Relaxed surfaces of Ba9Zn4N (I4/m)

Miller indices refer to the conventional cell with roughly a = 13.8 Å, c = 5.9 Å. A slab's termination, or an adsorbate's site, needn't be the most stable one. Unless it was free, the lattice is the bulk crystal's, which may come from another functional.

A (121) slab (27 Ba, 3 N and 12 Zn atoms), relaxed in r2SCAN+rVV10 with the first 16 atoms held:
42
Lattice="10.0417 0 0 2.4379 12.6559 0 0 0 28.0328" pbc="T T F"
Ba 2.673 12.568 11.8
Ba 1.625 3.556 12.066
Ba 3.015 7.199 12.332
Ba 5.973 0.82 12.705
Ba 5.643 10.1 12.748
Zn 8.417 3.209 13.63
Zn 2.851 0.741 13.99
Ba 4.929 4.395 13.978
N 2.438 5.333 14.149
Ba 9.988 6.271 14.321
Zn 2.025 9.926 14.309
Zn 6.5 7.458 14.669
Ba 9.275 0.566 15.55
Ba 8.944 9.847 15.594
Ba 1.86 3.468 15.967
Ba 3.251 7.111 16.232
Ba 1.177 3.577 8.078
Ba 12.303 12.291 8.052
Ba 7.071 9.888 8.412
Ba 3.417 7.087 8.593
N 0.623 1.614 9.493
Ba 3.298 0.91 9.655
Zn 9.178 12.248 9.741
Zn 4.046 10.07 9.922
Ba 8.116 2.713 9.991
Zn 10.443 6.143 10.31
Zn 4.498 4.282 10.432
Ba 7.22 6.382 11.32
Ba 10.226 9.561 11.261
Ba 7.605 4.366 16.835
Ba 4.646 1.076 16.937
Ba 4.645 10.718 16.933
Zn 10.037 6.79 17.613
Zn 4.412 4.336 18.029
Zn 0.882 1.023 18.327
Ba 6.77 7.984 18.303
N 4.02 8.595 18.42
Zn 8.331 11.11 18.496
Ba 11.679 9.655 18.852
Ba 0.868 4.203 19.614
Ba 7.749 1.078 19.711
Ba 3.886 6.966 20.185

A (141) slab (36 Ba, 4 N and 16 Zn atoms), relaxed in r2SCAN+rVV10 with the first 21 atoms held:
56
Lattice="12.8886 0 0 -3.3917 14.3697 0 0 0 26.9157" pbc="T T F"
Ba -1.488 11.944 11.326
Zn 8.23 10.385 11.558
Ba -0.45 5.006 11.927
Ba 5.74 7.931 11.878
Zn 4.743 14.104 12.07
Ba 1.864 1.807 12.397
N 3.799 9.617 12.588
Ba 9.126 3.058 12.778
Zn 2.854 5.131 13.105
Ba 8.048 14.229 13.249
Ba 1.858 11.304 13.298
Zn -0.633 8.85 13.618
Ba 9.086 7.291 13.849
Ba 5.698 11.202 14.017
Ba 5.702 0.742 14.185
Zn -0.86 13.553 14.417
Ba 9.539 11.099 14.736
Ba 3.349 8.174 14.785
Zn 11.934 2.902 14.929
Ba 5.662 4.975 15.256
N 7.598 12.786 15.447
Ba 0.78 1.01 7.934
Ba 1.7 5.745 8.28
Ba 10.944 4.858 8.444
Ba 7.561 8.346 8.497
Zn 4.33 7.713 9.059
Ba 8.594 1.71 9.203
Zn 2.862 2.756 9.522
N -0.284 6.229 9.658
Zn 0.959 10.775 9.695
Ba 7.57 12.909 9.709
Ba 1.575 14.315 9.893
Ba -1.644 8.296 10.145
Zn 11.687 1.854 10.42
Ba 4.197 10.968 10.356
Ba 5.345 4.391 10.67
Zn 8.583 5.775 10.736
Ba 1.913 7.987 11.397
Ba 0.128 6.155 15.696
Ba 2.61 2.841 15.895
Ba 5.54 14.343 16.121
Zn 6.547 8.098 16.484
Ba 0.109 10.497 16.538
Zn 3.377 11.592 16.457
Ba 0.055 0.227 17.01
Ba 9.574 3.862 17.031
Zn 6.381 2.447 17.11
Zn 3.172 5.893 17.395
Ba 7.074 11.419 17.631
N 2.028 1.624 18.009
Zn -2.458 11.496 18.143
Ba 9.566 8.148 18.189
Ba 3.866 0.042 18.288
Ba 3.713 8.94 18.618
Ba 6.041 5.415 18.979
Ba 1.411 3.47 19.364

A (130) slab (54 Ba, 6 N and 24 Zn atoms), relaxed in r2SCAN+rVV10 with the first 36 atoms held:
84
Lattice="5.7132 0 0 0 43.0523 0 0 0 28.7157" pbc="T T F"
Ba 2.857 13.783 12.002
Ba 0 35.309 12.002
N 0 8.61 12.205
Ba 2.857 8.61 12.205
Ba 0 30.137 12.205
N 2.857 30.137 12.205
Ba 2.857 3.438 12.409
Ba 0 24.964 12.409
Ba 0 11.204 12.828
Ba 2.857 32.73 12.828
Ba 0 0.203 13.073
Ba 2.857 21.729 13.073
Zn 0 14.761 13.851
Ba 2.857 17.844 13.917
Zn 2.857 36.287 13.851
Ba 0 39.37 13.917
Zn 0 19.881 14.05
Zn 2.857 41.407 14.05
Zn 2.857 5.951 14.665
Zn 0 27.477 14.665
Ba 0 7.987 14.799
Ba 2.857 29.513 14.799
Zn 2.857 11.071 14.865
Zn 0 32.597 14.865
Ba 0 4.102 15.643
Ba 2.857 25.628 15.643
Ba 2.857 14.627 15.887
Ba 0 36.153 15.887
Ba 2.857 0.867 16.307
Ba 0 22.394 16.307
Ba 0 17.221 16.51
N 2.857 17.221 16.51
N 0 38.747 16.51
Ba 2.857 38.747 16.51
Ba 0 12.048 16.714
Ba 2.857 33.574 16.714
Ba 0.396 0.188 7.965
Ba 2.857 17.13 8.256
Ba 5.691 38.548 8.257
Ba 2.817 3.406 8.486
Ba 5.708 25.092 8.516
Ba 0.001 13.201 8.804
Ba 2.856 34.675 8.809
N 1.53 1.646 9.622
Ba 5.704 9.024 9.608
Ba 2.857 30.496 9.619
Zn 2.78 6.508 9.791
Zn 0 28.035 9.83
Zn 2.857 11.285 9.98
Zn 0 32.797 9.992
Ba 0.001 20.967 10.293
Zn 5.669 2.361 10.484
Zn 2.853 23.941 10.48
Zn 0.064 40.692 10.676
Ba 2.898 42.73 10.663
Zn 2.857 19.082 10.849
Ba 0.001 17.098 11.428
Ba 2.866 38.684 11.413
Ba 5.667 5.989 11.576
Ba 2.856 27.46 11.608
Ba 2.857 19.898 17.107
Ba 0.046 41.369 17.139
Ba 2.847 8.673 17.303
Ba 0 30.258 17.288
Zn 2.857 28.276 17.868
Zn 5.648 6.666 18.039
Ba 2.815 4.628 18.053
Zn 0.045 1.945 18.232
Zn 2.852 23.416 18.235
Ba 0.001 26.389 18.424
Zn 0 14.561 18.723
Zn 2.857 36.073 18.735
Zn 0.001 19.323 18.886
Zn 2.933 40.851 18.924
N 4.183 2.661 19.094
Ba 2.856 16.862 19.097
Ba 0.009 38.334 19.108
Ba 2.857 12.683 19.906
Ba 5.712 34.154 19.912
Ba 2.896 0.9 20.23
Ba 5.706 22.266 20.201
Ba 0.022 8.811 20.459
Ba 2.857 30.224 20.461
Ba 5.318 4.119 20.751

A (321) slab (72 Ba, 8 N and 32 Zn atoms), relaxed in r2SCAN+rVV10 with the first 36 atoms held:
112
Lattice="17.2244 0 0 4.7376 19.5166 0 0 0 28.4396" pbc="T T F"
Zn 7.035 2.473 12.033
Ba 6.297 9.399 11.994
Zn 9.403 12.231 12.033
Ba 8.666 19.157 11.994
Ba 10.455 1.698 12.198
Ba 12.824 11.457 12.198
N 12.487 8.975 13.117
N 14.856 18.733 13.117
Ba 12.15 6.493 14.035
Ba 14.519 16.251 14.035
Zn 15.57 5.718 14.2
Ba 18.677 8.55 14.239
Zn 17.939 15.477 14.2
Ba 21.046 18.308 14.239
Ba 8.723 4.577 14.325
Ba 11.092 14.336 14.325
Ba 4.904 6.681 14.54
Zn 8.223 7.912 14.524
Ba 7.273 16.44 14.54
Zn 10.592 17.67 14.524
Ba 14.856 9.236 14.692
Ba 17.224 18.994 14.692
Ba 5.214 2.032 14.844
Ba 7.583 11.79 14.844
Zn 1.895 0.802 14.859
Zn 4.263 10.56 14.859
Ba 8.666 0.163 15.144
Ba 1.395 4.136 15.058
Ba 11.034 9.922 15.144
Ba 3.763 13.894 15.058
Zn 11.772 2.995 15.183
Zn 14.141 12.753 15.183
Ba 15.192 2.221 15.349
Ba 17.561 11.979 15.349
N 17.224 9.497 16.267
N 19.593 19.255 16.267
Ba 13.154 5.797 8.031
Ba 9.298 7.427 7.953
Ba 17.384 3.801 8.05
Ba 19.545 13.566 8.065
Ba 14.915 15.913 8.126
Ba 13.002 0.798 8.344
Ba 15.239 10.498 8.296
Zn 6.397 4.478 8.423
Ba 5.461 7.847 8.484
Ba 8.026 17.478 8.465
Zn 16.165 7.057 8.625
Zn 18.355 16.827 8.631
Ba 9.42 3.119 8.713
Ba 5.996 0.662 8.776
Ba 11.641 12.755 8.784
Zn 11.976 9.465 8.867
Ba 8.019 10.853 8.937
Ba 21.303 18.667 8.902
Ba 18.878 8.998 8.988
Zn 14.54 19.376 9.033
Zn 2.346 1.274 9.186
Zn 4.599 11.164 9.264
N 7.662 8.381 9.634
N 9.834 18.149 9.956
Zn 11.088 5.373 10.736
Ba 3.974 4.061 10.859
Ba 10.123 15.762 10.902
Ba 7.594 5.919 11.04
Ba 6.305 13.893 11.047
Zn 13.413 14.869 10.988
Ba 13.969 8.005 11.151
Ba 16.45 17.754 11.234
Zn 5.861 17.297 11.439
Zn 14.495 0.15 11.519
Ba 17.507 6.226 11.502
Zn 3.532 7.522 11.468
Zn 16.777 9.931 11.542
Ba 19.877 15.995 11.467
Ba 10.17 8.774 11.621
Ba 16.368 13.321 11.588
Ba 12.616 18.41 11.564
Ba 14.036 3.554 11.661
Ba 0.435 1.464 11.83
Ba 2.798 11.232 11.901
Ba 17.006 6.968 17.308
Ba 19.393 16.73 17.287
Ba 13.458 5.135 17.444
Zn 13.105 8.543 17.421
Zn 5.592 16.048 17.427
Ba 12.083 16.912 17.391
Zn 3.248 6.274 17.467
Ba 2.532 9.796 17.534
Ba 0.205 0.013 17.614
Ba 6.229 9.132 17.557
Ba 15.734 15.002 17.643
Ba 8.749 18.942 17.6
Zn 9.092 11.035 17.69
Zn 15.189 18.459 17.719
Zn 6.851 1.249 17.792
Ba 9.927 2.566 17.91
Zn 16.532 3.515 17.897
Ba 9.838 7.45 17.872
Zn 18.807 13.3 17.922
Ba 12.29 12.185 18.035
Ba 6.164 4.558 18.215
Ba 8.544 14.425 18.176
Ba 13.575 0.642 18.306
Ba 16.013 10.4 18.311
N 2.209 0.233 19.235
N 4.506 10 19.228
Ba 4.752 12.427 19.33
Ba 2.438 2.64 19.396
Zn 10.178 16.893 20.01
Ba 12.898 19.115 20.398
Ba 3.999 8.192 20.643
Ba 6.719 17.877 20.664

A (001) slab (36 Ba, 4 N and 16 Zn atoms), relaxed in r2SCAN+rVV10 with the first 28 atoms held:
56
Lattice="13.6143 0 0 0 13.6143 0 0 0 24.3698" pbc="T T F"
N 0 0 10.757
Ba 2.264 1.412 10.757
Ba 8.25 1.836 10.757
Ba 12.203 2.264 10.757
Zn 5.314 3.506 10.757
Zn 10.108 5.314 10.757
Ba 1.836 5.364 10.757
Ba 6.807 6.807 10.757
Ba 11.779 8.25 10.757
Zn 3.506 8.3 10.757
Zn 8.3 10.108 10.757
Ba 1.412 11.351 10.757
Ba 5.364 11.779 10.757
Ba 11.351 12.203 10.757
Ba 0 0 13.613
Ba 4.971 1.443 13.613
Zn 10.313 1.493 13.613
Zn 1.493 3.301 13.613
Ba 8.219 4.544 13.613
Ba 12.172 4.971 13.613
Ba 4.544 5.396 13.613
N 6.807 6.807 13.613
Ba 9.071 8.219 13.613
Ba 1.443 8.643 13.613
Ba 5.396 9.071 13.613
Zn 12.122 10.313 13.613
Zn 3.301 12.122 13.613
Ba 8.643 12.172 13.613
Ba 4.771 1.286 7.815
Ba 8.109 4.536 7.784
Ba 12.328 4.771 7.815
Ba 4.536 5.505 7.784
Ba 9.078 8.109 7.784
Ba 1.286 8.843 7.815
Ba 5.505 9.078 7.784
Ba 8.843 12.328 7.815
Ba 0 0 7.955
N 6.807 6.807 8.033
Zn 10.394 1.732 8.162
Zn 1.732 3.221 8.162
Zn 11.883 10.394 8.162
Zn 3.221 11.883 8.162
Zn 5.076 3.586 16.208
Zn 10.028 5.076 16.208
Zn 3.586 8.539 16.208
Zn 8.539 10.028 16.208
N 0 0 16.336
Ba 6.807 6.807 16.415
Ba 2.271 1.302 16.585
Ba 8.094 2.036 16.555
Ba 12.312 2.271 16.585
Ba 2.036 5.521 16.555
Ba 11.578 8.094 16.555
Ba 1.302 11.343 16.585
Ba 5.521 11.578 16.555
Ba 11.343 12.312 16.585

A (211) slab (27 Ba, 3 N and 12 Zn atoms), relaxed in r2SCAN+rVV10 with the first 14 atoms held:
42
Lattice="10.0417 0 0 -2.4379 12.6559 0 0 0 27.8686" pbc="T T F"
Zn 2.437 10.699 12.066
Ba -0.813 9.1 12.163
Zn 5.979 7.502 12.259
Ba 1.39 0.31 12.689
Ba 5.925 10.857 13.292
Ba 5.693 1.06 13.728
Zn 8.816 2.342 13.852
Ba 2.392 3.911 13.925
N -1.625 10.878 14.246
Ba 6.837 5.19 14.567
Zn 0.413 6.758 14.64
Ba 3.536 8.04 14.764
Ba 0.866 10.9 15.199
Ba 7.839 8.79 15.802
Ba 0.971 5.222 8.191
Ba 0.745 9.14 8.341
Zn 3.982 7.116 8.496
Zn 7.662 4.108 8.671
Ba 7.547 7.408 9.017
Ba 3.819 0.453 9.698
N 0.091 7.124 9.657
Ba 4.839 10.21 9.672
Zn -1.888 11.14 9.877
Ba 8.745 1.483 10.273
Ba 5.027 4.503 10.654
Zn 1.931 3.141 10.77
Ba 2.396 7.356 11.246
Ba -0.694 5.155 11.621
Ba 0.053 0.019 16.357
Zn 3.292 1.623 16.468
Ba -0.218 3.899 16.67
Zn 4.442 11.017 16.784
Ba 4.049 4.712 17.628
Zn 7.293 5.883 17.708
Ba 6.865 1.926 17.782
Ba 0.528 7.409 18.309
N 9.313 1.529 18.485
Zn -1.357 10.253 18.592
Ba 5.434 8.526 18.884
Ba 1.721 11.575 18.941
Ba 1.269 2.284 19.646
Ba 6.344 12.313 20.009

A (231) slab (36 Ba, 4 N and 16 Zn atoms), relaxed in r2SCAN+rVV10 with the first 18 atoms held:
56
Lattice="10.0417 0 0 4.0631 16.7383 0 0 0 28.0698" pbc="T T F"
Ba 4.017 6.509 11.933
Ba 1.39 3.595 12.252
Zn 3.664 10.01 12.315
Ba 0 0 12.901
Zn 10.441 6.728 13.487
Ba 12.715 13.144 13.551
Ba 10.088 10.23 13.87
Ba 8.411 14.248 14.2
Ba 8.363 3.192 14.408
Zn 6.792 0.053 14.502
Ba 3.304 1.289 14.544
N 0.813 2.24 14.476
Zn 4.875 4.427 14.451
Ba 7.319 6.971 14.752
Ba 5.643 10.989 15.083
Ba 3.015 8.075 15.402
Zn 5.289 14.491 15.465
Ba 1.625 4.481 16.051
Ba 3.611 9.012 7.617
Ba 9.368 10.443 7.582
Ba 5.39 4.906 8.025
N 11.598 10.006 8.45
Zn 7.057 7.808 8.533
Ba 8.056 14.677 8.467
Zn 5.924 11.851 8.604
Ba 2.035 2.216 8.76
Ba 13.639 15.736 9.07
Zn 2.296 5.515 9.362
Ba 12.39 12.137 9.678
Zn 8.847 2.16 10.493
Ba 11.065 8.585 10.457
Ba 8.614 5.612 10.571
Ba 6.75 9.718 11.047
Zn 9.098 12.408 11.093
Zn 7.216 16.735 11.113
N 13.239 14.585 11.23
Ba 10.743 15.531 11.336
Ba 5.705 13.596 11.43
Ba 5.613 2.468 11.579
Zn 12.123 11.193 16.546
Ba 10.233 0.847 16.573
Ba 11.627 14.672 17.002
Ba 5.913 1.942 17.257
Zn 6.408 8.999 17.472
Zn 8.476 4.292 17.552
Ba 5.175 5.743 17.805
Ba 9.836 7.381 17.867
Ba 9.016 11.357 17.911
N 2.501 6.763 18.079
Zn 2.622 2.298 18.342
Ba 4.673 12.601 18.351
Ba 7.245 15.7 18.418
Ba 3.212 8.933 19.087
Zn 3.901 15.799 19.232
Ba 2.139 5.22 19.99
Ba 9.219 2.289 20.06
